Relaxed structures from a DFT study of Zr on Si's site paired with one Si vacancy in ZrSi2 (Cmcm)

They can include metastable forms and reference structures, such as a clean host or a free molecule. Learned potentials proposed many of the starting structures, and made any amorphous part.

A periodic cell (Si62Zr33), relaxed in r2SCAN:
95
Lattice="-7.3756 0 7.3328 -7.3756 0 -7.3328 0 -14.8658 -7.3328" pbc="T T T"
Zr -7.366 -13.283 -13.756
Si -9.201 -14.116 -11.92
Si -5.539 -14.056 -11.889
Si -7.37 -11.147 -11.915
Zr -11.027 -13.285 -10.07
Zr -7.388 -13.29 -10.071
Zr -3.648 -13.313 -10.116
Si -5.526 -11.163 -10.088
Si -9.208 -11.149 -10.079
Si -7.369 -8.191 -10.084
Si -12.893 -14.076 -8.258
Si -5.512 -14.062 -8.287
Si -1.811 -14.076 -8.269
Si -7.378 -11.153 -8.252
Si -3.683 -11.156 -8.268
Si -9.184 -14.27 -8.156
Si -11.049 -11.152 -8.247
Zr -9.223 -9.011 -8.248
Zr -5.531 -9.021 -8.243
Si -7.392 -6.678 -8.218
Zr -11.064 -13.285 -6.403
Zr -7.343 -13.286 -6.418
Zr -3.67 -13.296 -6.441
Si -12.898 -11.155 -6.423
Si -9.21 -11.162 -6.42
Si -5.525 -11.16 -6.417
Si -1.838 -11.155 -6.423
Si -11.07 -8.191 -6.41
Si -7.388 -8.222 -6.404
Si -3.691 -8.188 -6.424
Zr -9.239 -5.868 -6.42
Zr -5.557 -5.906 -6.339
Si -7.445 -3.725 -6.343
Si -9.193 -14.381 -4.765
Si -5.487 -14.1 -4.578
Si -11.049 -11.159 -4.586
Si -7.38 -11.157 -4.591
Si -3.682 -11.151 -4.589
Zr -12.908 -9.02 -4.593
Zr -9.234 -9.005 -4.58
Zr -5.531 -9.015 -4.581
Zr -1.847 -9.015 -4.59
Si -7.41 -6.675 -4.567
Si -3.679 -6.681 -4.567
Si -11.095 -6.603 -4.576
Zr -7.382 -1.553 -4.568
Si -9.314 -3.689 -4.526
Si -5.549 -3.705 -4.545
Zr -7.367 -13.31 -2.786
Si -9.214 -11.168 -2.765
Si -5.527 -11.163 -2.755
Si -3.688 -8.22 -2.751
Zr -12.988 -5.97 -2.755
Si -3.677 -3.73 -2.751
Si -5.536 -0.772 -2.754
Si -11.076 -8.178 -2.749
Si -7.395 -8.199 -2.748
Zr -5.541 -5.868 -2.747
Zr -1.835 -5.873 -2.744
Zr -9.239 -5.843 -2.747
Si -7.393 -3.707 -2.745
Zr -11.62 -3.273 -2.69
Si -9.296 -0.805 -2.746
Zr -7.362 -1.542 -0.963
Si -7.371 -11.149 -0.933
Zr -9.234 -9.013 -0.922
Zr -5.533 -9.014 -0.922
Si -7.41 -6.668 -0.929
Si -3.684 -6.683 -0.93
Si -11.097 -6.596 -0.923
Si -9.286 -3.661 -0.946
Si -5.556 -3.697 -0.948
Si -1.831 -3.716 -0.932
Zr -3.677 -1.563 -0.942
Si -13.031 -3.824 -0.651
Zr -11.001 -1.413 -0.695
Zr -5.554 -5.898 0.85
Si -7.389 -8.217 0.901
Zr -9.237 -5.862 0.925
Si -7.454 -3.67 0.871
Si -3.675 -3.733 0.857
Si -5.605 -0.72 0.87
Si -1.778 -0.717 0.861
Si -11.024 -3.705 0.971
Si -12.91 -0.702 0.965
Si -5.622 -3.806 2.52
Zr -3.653 -1.464 2.539
Si -7.396 -6.675 2.719
Si -9.204 -3.696 2.762
Zr -11.08 -1.569 2.789
Zr -7.291 -1.591 2.803
Si -7.334 -3.75 4.579
Si -5.384 -0.763 4.605
Si -9.181 -0.736 4.565
Zr -7.319 -1.587 6.393

A periodic cell (Si62Zr33), relaxed in r2SCAN:
95
Lattice="-7.3756 0 7.3328 -7.3756 0 -7.3328 0 -14.8658 -7.3328" pbc="T T T"
Zr -7.357 -13.287 -13.755
Si -9.192 -14.121 -11.919
Si -5.53 -14.06 -11.888
Si -7.362 -11.152 -11.914
Zr -11.019 -13.29 -10.07
Zr -7.38 -13.295 -10.07
Zr -3.639 -13.317 -10.116
Si -9.199 -11.154 -10.078
Si -5.518 -11.167 -10.087
Si -7.361 -8.196 -10.083
Si -12.884 -14.081 -8.257
Si -5.503 -14.067 -8.286
Si -1.802 -14.08 -8.268
Si -7.37 -11.158 -8.251
Si -3.675 -11.161 -8.267
Si -9.175 -14.274 -8.155
Si -11.04 -11.157 -8.247
Zr -9.214 -9.015 -8.248
Zr -5.522 -9.025 -8.242
Si -7.383 -6.683 -8.217
Zr -11.056 -13.289 -6.402
Zr -7.335 -13.29 -6.418
Zr -3.661 -13.3 -6.44
Si -12.889 -11.159 -6.422
Si -9.201 -11.166 -6.419
Si -5.517 -11.165 -6.416
Si -1.829 -11.159 -6.423
Si -11.061 -8.196 -6.409
Si -7.38 -8.227 -6.403
Si -3.683 -8.193 -6.424
Zr -9.231 -5.873 -6.419
Zr -5.548 -5.91 -6.338
Si -7.436 -3.73 -6.342
Si -9.185 -14.386 -4.764
Si -5.479 -14.104 -4.578
Si -11.04 -11.163 -4.586
Si -7.371 -11.162 -4.59
Si -3.674 -11.156 -4.589
Zr -12.9 -9.024 -4.592
Zr -9.226 -9.009 -4.58
Zr -5.522 -9.019 -4.581
Zr -1.838 -9.019 -4.59
Si -7.401 -6.68 -4.566
Si -3.67 -6.685 -4.566
Si -11.087 -6.607 -4.575
Zr -7.373 -1.558 -4.567
Si -9.305 -3.694 -4.525
Si -5.54 -3.71 -4.545
Zr -7.358 -13.315 -2.785
Si -9.205 -11.172 -2.764
Si -5.518 -11.167 -2.754
Si -3.679 -8.225 -2.75
Zr -12.979 -5.975 -2.754
Si -3.668 -3.735 -2.75
Si -5.527 -0.777 -2.753
Si -11.067 -8.182 -2.749
Si -7.386 -8.204 -2.748
Zr -5.532 -5.873 -2.746
Zr -1.826 -5.877 -2.744
Zr -9.23 -5.847 -2.746
Si -7.384 -3.712 -2.744
Zr -11.611 -3.279 -2.689
Si -9.287 -0.809 -2.745
Zr -7.353 -1.546 -0.963
Si -7.362 -11.154 -0.932
Zr -9.226 -9.018 -0.921
Zr -5.525 -9.019 -0.921
Si -7.401 -6.672 -0.929
Si -3.676 -6.687 -0.93
Si -11.088 -6.601 -0.922
Si -9.277 -3.665 -0.946
Si -5.548 -3.701 -0.947
Si -1.822 -3.72 -0.931
Zr -3.668 -1.567 -0.942
Zr -10.992 -1.418 -0.695
Si -13.023 -3.829 -0.649
Si -7.38 -8.221 0.901
Zr -9.229 -5.867 0.925
Zr -5.546 -5.902 0.851
Si -7.445 -3.675 0.872
Si -3.666 -3.738 0.858
Si -5.596 -0.725 0.871
Si -1.77 -0.722 0.862
Si -11.016 -3.709 0.972
Si -12.901 -0.707 0.966
Si -5.614 -3.81 2.52
Zr -3.645 -1.469 2.541
Si -7.388 -6.679 2.72
Si -9.195 -3.7 2.763
Zr -11.072 -1.574 2.79
Zr -7.282 -1.595 2.803
Si -7.325 -3.755 4.58
Si -5.375 -0.768 4.606
Si -9.173 -0.74 4.566
Zr -7.311 -1.592 6.394

A periodic cell (Si62Zr33), relaxed in r2SCAN:
95
Lattice="-7.3756 0 7.3328 -7.3756 0 -7.3328 0 -14.8658 -7.3328" pbc="T T T"
Zr -7.358 -13.305 -13.753
Si -9.213 -14.12 -11.925
Si -5.53 -14.135 -11.925
Si -7.354 -11.155 -11.912
Zr -11.056 -13.299 -10.09
Zr -7.376 -13.304 -10.098
Zr -3.68 -13.302 -10.087
Si -9.202 -11.159 -10.076
Si -5.517 -11.166 -10.078
Si -7.342 -8.185 -10.065
Si -9.227 -14.181 -8.298
Si -12.894 -14.127 -8.26
Si -5.544 -14.083 -8.28
Si -1.835 -14.108 -8.252
Si -7.368 -11.154 -8.253
Si -11.037 -11.164 -8.245
Si -3.674 -11.155 -8.248
Zr -9.197 -9.005 -8.231
Zr -5.513 -9.016 -8.237
Si -7.347 -6.659 -8.23
Zr -11.05 -13.316 -6.426
Zr -7.39 -13.295 -6.436
Zr -3.69 -13.296 -6.433
Si -12.879 -11.166 -6.404
Si -9.21 -11.157 -6.412
Si -5.523 -11.163 -6.415
Si -1.822 -11.166 -6.409
Si -7.353 -8.194 -6.397
Si -3.661 -8.212 -6.405
Si -11.02 -8.14 -6.359
Zr -9.185 -5.855 -6.411
Zr -5.501 -5.884 -6.392
Si -7.33 -3.731 -6.433
Si -9.218 -14.114 -4.596
Si -5.559 -14.078 -4.598
Si -11.045 -11.162 -4.581
Si -7.357 -11.157 -4.582
Si -3.671 -11.158 -4.583
Zr -12.871 -9.017 -4.559
Zr -9.191 -9.022 -4.567
Zr -5.496 -9.026 -4.576
Zr -1.816 -9.02 -4.569
Si -7.348 -6.664 -4.56
Si -3.654 -6.686 -4.566
Si -5.539 -3.735 -4.564
Zr -7.359 -1.599 -4.59
Si -10.958 -6.559 -4.495
Zr -10.122 -3.726 -3.661
Si -7.36 -3.803 -2.794
Si -9.289 -0.895 -2.829
Si -5.544 -0.789 -2.764
Zr -7.375 -13.294 -2.749
Si -9.201 -11.163 -2.741
Si -5.514 -11.164 -2.742
Si -11.034 -8.2 -2.732
Si -7.312 -8.243 -2.726
Si -3.653 -8.207 -2.728
Zr -12.888 -5.855 -2.734
Zr -5.483 -5.893 -2.719
Zr -1.815 -5.863 -2.735
Si -3.665 -3.732 -2.745
Zr -9.083 -6.084 -2.616
Si -7.349 -11.158 -0.909
Zr -9.182 -9.025 -0.892
Zr -5.481 -9.026 -0.888
Si -11.043 -6.655 -0.892
Si -3.643 -6.662 -0.89
Si -9.25 -3.796 -0.917
Si -12.918 -3.724 -0.891
Si -5.53 -3.722 -0.895
Si -1.843 -3.706 -0.89
Zr -11.062 -1.599 -0.913
Zr -7.388 -1.599 -0.947
Zr -3.697 -1.558 -0.94
Si -7.269 -6.717 -0.844
Zr -9.174 -5.898 0.948
Si -11.028 -3.749 0.899
Si -7.341 -3.733 0.903
Si -3.621 -3.659 0.926
Si -12.9 -0.796 0.906
Si -9.228 -0.793 0.898
Si -1.828 -0.799 0.9
Si -5.602 -0.739 0.853
Si -7.328 -8.239 0.956
Zr -5.484 -5.856 0.955
Zr -3.788 -1.371 2.624
Zr -11.057 -1.592 2.743
Zr -7.388 -1.563 2.727
Si -7.327 -6.666 2.773
Si -9.207 -3.724 2.753
Si -5.51 -3.652 2.803
Si -7.332 -3.72 4.573
Si -9.217 -0.77 4.574
Si -5.523 -0.791 4.568
Zr -7.371 -1.571 6.401

A periodic cell (Si62Zr33), relaxed in r2SCAN:
95
Lattice="-7.3756 0 7.3328 -7.3756 0 -7.3328 0 -14.8658 -7.3328" pbc="T T T"
Zr -7.324 -13.294 -13.775
Si -9.146 -14.205 -12.034
Si -5.501 -14.084 -11.912
Si -7.377 -11.152 -11.929
Zr -11.019 -13.29 -10.102
Zr -7.381 -13.286 -10.111
Zr -3.644 -13.315 -10.071
Si -5.519 -11.161 -10.084
Si -9.212 -11.148 -10.087
Si -7.411 -8.239 -10.072
Si -12.864 -14.145 -8.308
Si -9.208 -14.113 -8.257
Si -5.534 -14 -8.314
Si -3.672 -11.151 -8.258
Si -7.381 -11.145 -8.254
Si -11.067 -11.157 -8.247
Zr -9.249 -9.016 -8.224
Zr -5.541 -9.022 -8.244
Si -7.448 -6.72 -8.194
Si -1.821 -14.4 -8.074
Zr -11.056 -13.311 -6.425
Zr -7.381 -13.275 -6.423
Zr -3.686 -13.255 -6.439
Si -12.896 -11.156 -6.418
Si -9.233 -11.157 -6.408
Si -1.821 -11.156 -6.423
Si -5.529 -11.15 -6.419
Si -7.391 -8.247 -6.388
Si -3.699 -8.22 -6.417
Si -11.082 -8.122 -6.357
Zr -9.216 -5.862 -6.396
Zr -5.554 -5.89 -6.386
Si -7.382 -3.675 -6.443
Si -9.201 -14.117 -4.594
Si -5.527 -14.004 -4.556
Si -11.061 -11.163 -4.578
Si -7.381 -11.149 -4.569
Si -3.674 -11.146 -4.583
Zr -12.91 -9.013 -4.579
Zr -9.233 -9.016 -4.57
Zr -5.536 -9.019 -4.57
Zr -1.854 -9.013 -4.586
Si -7.397 -6.68 -4.569
Si -3.705 -6.698 -4.573
Si -5.537 -3.705 -4.589
Zr -7.329 -1.535 -4.576
Si -11.148 -6.468 -4.512
Si -9.224 -3.618 -4.508
Zr -12.014 -3.566 -3.501
Si -11.072 -8.168 -2.767
Zr -5.541 -5.873 -2.753
Si -7.393 -3.699 -2.773
Si -3.673 -3.721 -2.759
Si -5.522 -0.768 -2.758
Si -9.22 -0.747 -2.784
Zr -7.389 -13.314 -2.727
Si -9.212 -11.164 -2.741
Si -5.531 -11.16 -2.746
Si -7.389 -8.196 -2.739
Si -3.698 -8.212 -2.733
Zr -9.21 -5.856 -2.749
Zr -1.874 -5.897 -2.74
Zr -13.028 -6.064 -2.63
Si -5.533 -3.729 -1.088
Si -9.32 -3.702 -1.021
Si -1.75 -3.7 -0.998
Si -7.377 -11.158 -0.918
Zr -9.219 -9.002 -0.915
Zr -5.528 -8.999 -0.899
Si -11.072 -6.657 -0.907
Si -7.386 -6.665 -0.906
Si -3.708 -6.663 -0.898
Si -12.865 -3.791 -0.868
Zr -11.051 -1.554 -0.893
Zr -7.359 -1.565 -0.927
Zr -3.723 -1.579 -0.94
Si -7.672 -3.761 0.833
Si -7.373 -8.198 0.923
Zr -9.256 -5.898 0.928
Zr -5.546 -5.787 0.9
Si -11.085 -3.73 0.912
Si -3.344 -3.656 0.915
Si -12.938 -0.755 0.898
Si -9.217 -0.761 0.909
Si -5.513 -0.531 0.875
Si -5.53 -2.945 1.257
Zr -3.551 -1.324 2.54
Zr -11.063 -1.574 2.748
Zr -7.364 -1.567 2.725
Si -7.379 -6.666 2.753
Si -9.22 -3.726 2.772
Si -7.368 -3.815 4.507
Si -5.393 -0.819 4.478
Si -9.202 -0.753 4.589
Zr -7.29 -1.592 6.317

A periodic cell (Si62Zr33), relaxed in r2SCAN:
95
Lattice="-7.3756 0 7.3328 -7.3756 0 -7.3328 0 -14.8658 -7.3328" pbc="T T T"
Zr -7.393 -13.277 -13.753
Si -9.254 -14.084 -11.932
Si -5.589 -14.06 -11.877
Si -7.39 -11.139 -11.905
Zr -11.07 -13.283 -10.059
Zr -7.435 -13.289 -10.058
Zr -3.693 -13.303 -10.106
Si -5.543 -11.16 -10.078
Si -9.241 -11.148 -10.071
Si -7.367 -8.192 -10.076
Si -12.942 -14.127 -8.285
Si -5.56 -14.063 -8.279
Si -1.859 -14.046 -8.259
Si -3.705 -11.15 -8.258
Si -7.348 -6.665 -8.256
Si -11.071 -11.147 -8.241
Si -7.397 -11.144 -8.243
Zr -9.229 -8.999 -8.246
Zr -5.524 -9.006 -8.25
Si -9.238 -14.274 -8.104
Zr -9.204 -5.898 -6.48
Si -7.33 -3.716 -6.472
Zr -11.125 -13.276 -6.4
Zr -7.373 -13.275 -6.41
Zr -3.723 -13.29 -6.428
Si -9.239 -11.155 -6.416
Si -5.553 -11.152 -6.412
Si -12.926 -11.149 -6.412
Si -1.865 -11.149 -6.409
Si -11.072 -8.187 -6.404
Si -7.369 -8.215 -6.425
Si -3.693 -8.177 -6.419
Zr -5.522 -5.856 -6.401
Si -9.25 -14.353 -4.757
Si -9.134 -3.813 -4.818
Si -11.07 -11.151 -4.58
Si -7.399 -11.152 -4.582
Si -3.704 -11.147 -4.578
Zr -12.903 -9.005 -4.571
Zr -9.228 -9.006 -4.588
Zr -5.537 -9.01 -4.58
Zr -1.854 -9.005 -4.577
Si -7.364 -6.675 -4.607
Si -3.703 -6.673 -4.559
Si -11.042 -6.598 -4.571
Si -5.561 -3.706 -4.551
Zr -7.44 -1.58 -4.554
Si -5.542 -14.135 -4.533
Zr -7.415 -13.296 -2.777
Si -9.232 -11.156 -2.757
Zr -9.148 -5.962 -2.75
Si -5.556 -11.152 -2.747
Si -11.06 -8.169 -2.741
Si -7.393 -8.185 -2.744
Si -3.699 -8.213 -2.744
Zr -5.554 -5.863 -2.74
Zr -1.844 -5.864 -2.737
Zr -12.893 -5.827 -2.74
Si -7.429 -3.739 -2.736
Si -3.71 -3.723 -2.74
Zr -10.495 -3.261 -2.714
Si -5.589 -0.776 -2.743
Si -9.342 -0.702 -2.737
Zr -7.43 -1.566 -0.96
Si -7.389 -11.146 -0.924
Zr -9.229 -9.014 -0.901
Zr -5.54 -9.009 -0.91
Si -7.371 -6.669 -0.879
Si -3.706 -6.676 -0.924
Si -11.035 -6.582 -0.917
Si -12.818 -3.668 -0.949
Si -5.569 -3.703 -0.927
Si -1.839 -3.698 -0.943
Zr -3.716 -1.555 -0.935
Zr -11.069 -1.439 -0.671
Si -9.135 -3.757 -0.614
Si -7.372 -8.208 0.938
Zr -5.525 -5.854 0.919
Si -3.706 -3.726 0.862
Si -5.658 -0.709 0.875
Si -1.823 -0.706 0.866
Zr -9.205 -5.89 1.002
Si -11.069 -3.699 1.003
Si -7.338 -3.679 0.996
Si -12.955 -0.699 0.98
Zr -3.725 -1.448 2.536
Si -7.35 -6.662 2.774
Si -9.214 -3.678 2.797
Si -5.454 -3.67 2.813
Zr -11.117 -1.561 2.808
Zr -7.364 -1.538 2.801
Si -7.364 -3.702 4.59
Si -5.417 -0.943 4.609
Si -9.228 -0.706 4.577
Zr -7.377 -1.546 6.405
